Relaxed surfaces of Cu3As (I-43d)

Miller indices refer to the conventional cell with roughly a = 9.6 Å. A slab's termination, or an adsorbate's site, needn't be the most stable one. Unless it was free, the lattice is the bulk crystal's, which may come from another functional.

A (110) slab (16 As and 48 Cu atoms), relaxed in r2SCAN with the first 32 atoms held:
64
Lattice="8.289 0 0 -2.763 7.8149 0 0 0 27.185" pbc="T T F"
Cu 1.566 0.443 10.454
Cu 1.566 7.317 10.548
Cu -0.531 4.098 10.892
Cu 5.976 5.946 10.878
Cu 7.092 0.054 11.316
As 5.341 1.692 11.447
Cu 1.832 4.933 11.463
As 1.196 2.477 11.901
As -0.185 6.385 11.901
Cu 3.213 1.026 12.338
As 3.959 5.599 12.354
Cu 5.71 3.962 12.485
Cu 0.851 0.191 12.909
Cu 7.358 2.039 12.923
Cu 2.947 3.41 13.253
Cu 0.184 4.351 13.347
Cu 4.041 7.485 13.838
Cu 4.995 1.962 13.932
Cu 2.232 5.663 14.262
Cu -0.104 6.727 14.276
Cu 4.595 4.751 14.7
Cu 2.659 1.418 14.847
As 6.722 3.646 14.831
As 0.555 0 15.284
As 4.7 0 15.284
Cu 6.804 1.418 15.722
As 2.578 3.646 15.738
Cu 0.45 4.751 15.869
Cu -1.912 5.663 16.307
Cu 4.041 6.727 16.293
Cu 0.851 1.962 16.637
Cu -0.104 7.485 16.731
Cu 1.373 3.149 7.385
As 1.295 7.506 7.89
As -0.69 4.048 8.022
Cu 1.934 0.841 8.074
As 3.449 3.965 8.112
Cu 5.49 5.058 8.425
As 5.404 7.405 8.584
Cu 1.457 5.272 8.821
Cu -0.185 1.896 8.931
Cu -0.673 6.314 8.948
Cu 6.009 0.524 9.006
Cu 3.901 1.762 9.118
Cu 6.055 2.988 9.572
Cu 3.579 6.005 9.748
Cu 1.845 2.978 9.751
Cu 4.027 3.766 10.633
Cu 4.971 3.098 16.552
Cu 4.956 0.779 17.434
Cu -1.057 3.423 17.437
Cu 3.562 4.751 17.613
Cu 3.124 2.312 18.067
Cu 1.254 3.887 18.179
Cu -2.111 7.331 18.237
Cu 1.849 6.319 18.254
Cu 7.248 1.177 18.364
As -0.346 5.61 18.601
Cu 5.701 4.909 18.76
Cu 2.912 0.15 19.111
As 5.351 2.62 19.073
As 4.046 6.56 19.163
As 1.12 1.769 19.295
Cu 5.275 0.391 19.8

A (110) slab (16 As and 48 Cu atoms), relaxed in r2SCAN with the first 47 atoms held:
64
Lattice="8.289 0 0 -2.763 7.8149 0 0 0 27.185" pbc="T T F"
Cu 1.373 3.149 6.135
As 1.295 7.506 6.64
Cu 1.934 0.841 6.824
As -0.69 4.048 6.772
As 3.449 3.965 6.862
Cu 5.49 5.058 7.175
As 5.404 7.405 7.334
Cu 1.457 5.272 7.571
Cu -0.185 1.896 7.681
Cu -0.673 6.314 7.698
Cu 6.009 0.524 7.756
Cu 3.901 1.762 7.868
Cu 6.055 2.988 8.322
Cu 1.845 2.978 8.501
Cu 3.579 6.005 8.498
Cu 1.566 0.443 9.204
Cu 1.566 7.317 9.298
Cu 4.027 3.766 9.383
Cu -0.531 4.098 9.642
Cu 5.976 5.946 9.628
Cu 7.092 0.054 10.066
As 5.341 1.692 10.197
Cu 1.832 4.933 10.213
As 1.196 2.477 10.651
As -0.185 6.385 10.651
Cu 3.213 1.026 11.088
As 3.959 5.599 11.104
Cu 5.71 3.962 11.235
Cu 0.851 0.191 11.659
Cu 7.358 2.039 11.673
Cu 2.947 3.41 12.003
Cu 0.184 4.351 12.097
Cu 4.041 7.485 12.588
Cu 4.995 1.962 12.682
Cu 2.232 5.663 13.012
Cu -0.104 6.727 13.026
Cu 4.595 4.751 13.45
Cu 2.659 1.418 13.597
As 6.722 3.646 13.581
As 0.555 0 14.034
As 4.7 0 14.034
Cu 6.804 1.418 14.472
As 2.578 3.646 14.488
Cu 0.45 4.751 14.619
Cu 4.041 6.727 15.043
Cu -1.912 5.663 15.057
Cu 0.851 1.962 15.387
Cu 4.965 3.087 15.315
Cu 0.061 7.211 15.467
Cu 4.946 0.779 16.201
Cu -1.04 3.431 16.18
Cu 3.596 4.762 16.354
Cu 1.297 3.877 16.888
Cu -2.041 7.351 16.912
Cu 7.286 1.16 17.084
Cu 3.25 2.408 17.079
Cu 1.905 6.302 17.091
As -0.299 5.592 17.406
Cu 5.733 4.935 17.502
Cu 2.944 0.151 17.82
As 5.489 2.639 17.856
As 4.107 6.594 17.908
As 1.156 1.768 18.033
Cu 5.299 0.41 18.555

A (110) slab with S added as an adsorbate (16 As, 48 Cu and 1 S atoms), relaxed in r2SCAN with the first 47 atoms held:
65
Lattice="8.289 0 0 -2.763 7.8149 0 0 0 27.185" pbc="T T F"
Cu 1.373 3.149 6.135
As 1.295 7.506 6.64
Cu 1.934 0.841 6.824
As -0.69 4.048 6.772
As 3.449 3.965 6.862
Cu 5.49 5.058 7.175
As 5.404 7.405 7.334
Cu 1.457 5.272 7.571
Cu -0.185 1.896 7.681
Cu -0.673 6.314 7.698
Cu 6.009 0.524 7.756
Cu 3.901 1.762 7.868
Cu 6.055 2.988 8.322
Cu 1.845 2.978 8.501
Cu 3.579 6.005 8.498
Cu 1.566 0.443 9.204
Cu 1.566 7.317 9.298
Cu 4.027 3.766 9.383
Cu -0.531 4.098 9.642
Cu 5.976 5.946 9.628
Cu 7.092 0.054 10.066
As 5.341 1.692 10.197
Cu 1.832 4.933 10.213
As 1.196 2.477 10.651
As -0.185 6.385 10.651
Cu 3.213 1.026 11.088
As 3.959 5.599 11.104
Cu 5.71 3.962 11.235
Cu 0.851 0.191 11.659
Cu 7.358 2.039 11.673
Cu 2.947 3.41 12.003
Cu 0.184 4.351 12.097
Cu 4.041 7.485 12.588
Cu 4.995 1.962 12.682
Cu 2.232 5.663 13.012
Cu -0.104 6.727 13.026
Cu 4.595 4.751 13.45
Cu 2.659 1.418 13.597
As 6.722 3.646 13.581
As 0.555 0 14.034
As 4.7 0 14.034
Cu 6.804 1.418 14.472
As 2.578 3.646 14.488
Cu 0.45 4.751 14.619
Cu 4.041 6.727 15.043
Cu -1.912 5.663 15.057
Cu 0.851 1.962 15.387
Cu 4.934 2.981 15.261
Cu -0.008 7.509 15.536
Cu -1.06 3.384 16.151
Cu 5.077 0.49 16.31
Cu 3.552 4.711 16.405
Cu 3.152 2.108 16.709
Cu 1.329 3.805 16.924
As -0.197 5.582 17.026
Cu 7.329 1.173 17.144
Cu -1.909 7.344 17.121
Cu 5.815 4.923 17.493
As 4.138 6.609 17.636
As 5.374 2.604 17.699
As 1.204 1.742 18.075
Cu 3.008 0.117 18.207
Cu 1.918 5.866 18.196
Cu 5.493 0.495 18.784
S 1.344 7.125 19.954

A (110) slab with S added as an adsorbate (16 As, 48 Cu and 1 S atoms), relaxed in r2SCAN with the first 47 atoms held:
65
Lattice="8.289 0 0 -2.763 7.8149 0 0 0 27.185" pbc="T T F"
Cu 1.373 3.149 6.135
As 1.295 7.506 6.64
Cu 1.934 0.841 6.824
As -0.69 4.048 6.772
As 3.449 3.965 6.862
Cu 5.49 5.058 7.175
As 5.404 7.405 7.334
Cu 1.457 5.272 7.571
Cu -0.185 1.896 7.681
Cu -0.673 6.314 7.698
Cu 6.009 0.524 7.756
Cu 3.901 1.762 7.868
Cu 6.055 2.988 8.322
Cu 1.845 2.978 8.501
Cu 3.579 6.005 8.498
Cu 1.566 0.443 9.204
Cu 1.566 7.317 9.298
Cu 4.027 3.766 9.383
Cu -0.531 4.098 9.642
Cu 5.976 5.946 9.628
Cu 7.092 0.054 10.066
As 5.341 1.692 10.197
Cu 1.832 4.933 10.213
As 1.196 2.477 10.651
As -0.185 6.385 10.651
Cu 3.213 1.026 11.088
As 3.959 5.599 11.104
Cu 5.71 3.962 11.235
Cu 0.851 0.191 11.659
Cu 7.358 2.039 11.673
Cu 2.947 3.41 12.003
Cu 0.184 4.351 12.097
Cu 4.041 7.485 12.588
Cu 4.995 1.962 12.682
Cu 2.232 5.663 13.012
Cu -0.104 6.727 13.026
Cu 4.595 4.751 13.45
Cu 2.659 1.418 13.597
As 6.722 3.646 13.581
As 0.555 0 14.034
As 4.7 0 14.034
Cu 6.804 1.418 14.472
As 2.578 3.646 14.488
Cu 0.45 4.751 14.619
Cu 4.041 6.727 15.043
Cu -1.912 5.663 15.057
Cu 0.851 1.962 15.387
Cu 5.001 3.067 15.258
Cu -0.038 7.39 15.524
Cu 4.963 0.798 16.204
Cu -1.053 3.315 16.187
Cu 3.689 4.715 16.362
Cu 3.065 2.319 16.67
Cu 1.868 6.283 16.676
Cu 1.228 3.989 16.901
Cu -2.012 7.328 16.974
Cu 7.173 1.072 17.215
Cu 5.925 4.917 17.511
As 5.296 2.596 17.798
As 4.136 6.517 17.792
Cu 2.865 0.326 17.947
As -0.106 5.708 17.948
As 1.005 1.889 17.958
Cu 5.237 0.16 18.657
S 0.784 7.036 19.761

A (110) slab (16 As and 48 Cu atoms), relaxed in HSE06+D4 with the first 47 atoms held:
64
Lattice="8.289 0 0 -2.763 7.8149 0 0 0 27.185" pbc="T T F"
Cu 1.373 3.149 6.135
As 1.295 7.506 6.64
Cu 1.934 0.841 6.824
As -0.69 4.048 6.772
As 3.449 3.965 6.862
Cu 5.49 5.058 7.175
As 5.404 7.405 7.334
Cu 1.457 5.272 7.571
Cu -0.185 1.896 7.681
Cu -0.673 6.314 7.698
Cu 6.009 0.524 7.756
Cu 3.901 1.762 7.868
Cu 6.055 2.988 8.322
Cu 1.845 2.978 8.501
Cu 3.579 6.005 8.498
Cu 1.566 0.443 9.204
Cu 1.566 7.317 9.298
Cu 4.027 3.766 9.383
Cu -0.531 4.098 9.642
Cu 5.976 5.946 9.628
Cu 7.092 0.054 10.066
As 5.341 1.692 10.197
Cu 1.832 4.933 10.213
As 1.196 2.477 10.651
As -0.185 6.385 10.651
Cu 3.213 1.026 11.088
As 3.959 5.599 11.104
Cu 5.71 3.962 11.235
Cu 0.851 0.191 11.659
Cu 7.358 2.039 11.673
Cu 2.947 3.41 12.003
Cu 0.184 4.351 12.097
Cu 4.041 7.485 12.588
Cu 4.995 1.962 12.682
Cu 2.232 5.663 13.012
Cu -0.104 6.727 13.026
Cu 4.595 4.751 13.45
Cu 2.659 1.418 13.597
As 6.722 3.646 13.581
As 0.555 0 14.034
As 4.7 0 14.034
Cu 6.804 1.418 14.472
As 2.578 3.646 14.488
Cu 0.45 4.751 14.619
Cu 4.041 6.727 15.043
Cu -1.912 5.663 15.057
Cu 0.851 1.962 15.387
Cu 4.914 2.947 15.157
Cu -0.004 7.374 15.447
Cu 5.036 0.71 16.201
Cu -1.14 3.439 16.158
Cu 3.673 4.664 16.348
Cu 3.102 2.209 16.695
Cu 1.877 6.231 16.891
Cu -2.123 7.368 16.863
Cu 1.248 3.825 16.969
Cu 7.288 1.243 17.188
As -0.342 5.581 17.212
As 5.301 2.622 17.718
Cu 5.732 4.937 17.675
As 4.028 6.582 17.777
Cu 2.909 0.067 17.866
As 1.179 1.73 18.046
Cu 5.327 0.418 18.595

A (110) slab with S added as an adsorbate (16 As, 48 Cu and 1 S atoms), relaxed in HSE06+D4 with the first 47 atoms held:
65
Lattice="8.289 0 0 -2.763 7.8149 0 0 0 27.185" pbc="T T F"
Cu 1.373 3.149 6.135
As 1.295 7.506 6.64
Cu 1.934 0.841 6.824
As -0.69 4.048 6.772
As 3.449 3.965 6.862
Cu 5.49 5.058 7.175
As 5.404 7.405 7.334
Cu 1.457 5.272 7.571
Cu -0.185 1.896 7.681
Cu -0.673 6.314 7.698
Cu 6.009 0.524 7.756
Cu 3.901 1.762 7.868
Cu 6.055 2.988 8.322
Cu 1.845 2.978 8.501
Cu 3.579 6.005 8.498
Cu 1.566 0.443 9.204
Cu 1.566 7.317 9.298
Cu 4.027 3.766 9.383
Cu -0.531 4.098 9.642
Cu 5.976 5.946 9.628
Cu 7.092 0.054 10.066
As 5.341 1.692 10.197
Cu 1.832 4.933 10.213
As 1.196 2.477 10.651
As -0.185 6.385 10.651
Cu 3.213 1.026 11.088
As 3.959 5.599 11.104
Cu 5.71 3.962 11.235
Cu 0.851 0.191 11.659
Cu 7.358 2.039 11.673
Cu 2.947 3.41 12.003
Cu 0.184 4.351 12.097
Cu 4.041 7.485 12.588
Cu 4.995 1.962 12.682
Cu 2.232 5.663 13.012
Cu -0.104 6.727 13.026
Cu 4.595 4.751 13.45
Cu 2.659 1.418 13.597
As 6.722 3.646 13.581
As 0.555 0 14.034
As 4.7 0 14.034
Cu 6.804 1.418 14.472
As 2.578 3.646 14.488
Cu 0.45 4.751 14.619
Cu 4.041 6.727 15.043
Cu -1.912 5.663 15.057
Cu 0.851 1.962 15.387
Cu 4.882 2.799 15.149
Cu -0.012 7.485 15.499
Cu -1.102 3.406 16.144
Cu 3.704 4.651 16.336
Cu 5.055 0.309 16.372
Cu 3.132 2.053 16.696
Cu 1.374 3.862 16.854
As -0.207 5.595 16.996
Cu 7.274 1.155 17.136
Cu -1.924 7.366 17.083
As 5.348 2.618 17.58
Cu 5.844 4.949 17.622
As 4.099 6.601 17.583
As 1.135 1.803 18
Cu 1.874 5.931 18.189
Cu 2.896 0.158 18.355
Cu 5.406 0.638 18.855
S 1.354 7.14 19.994
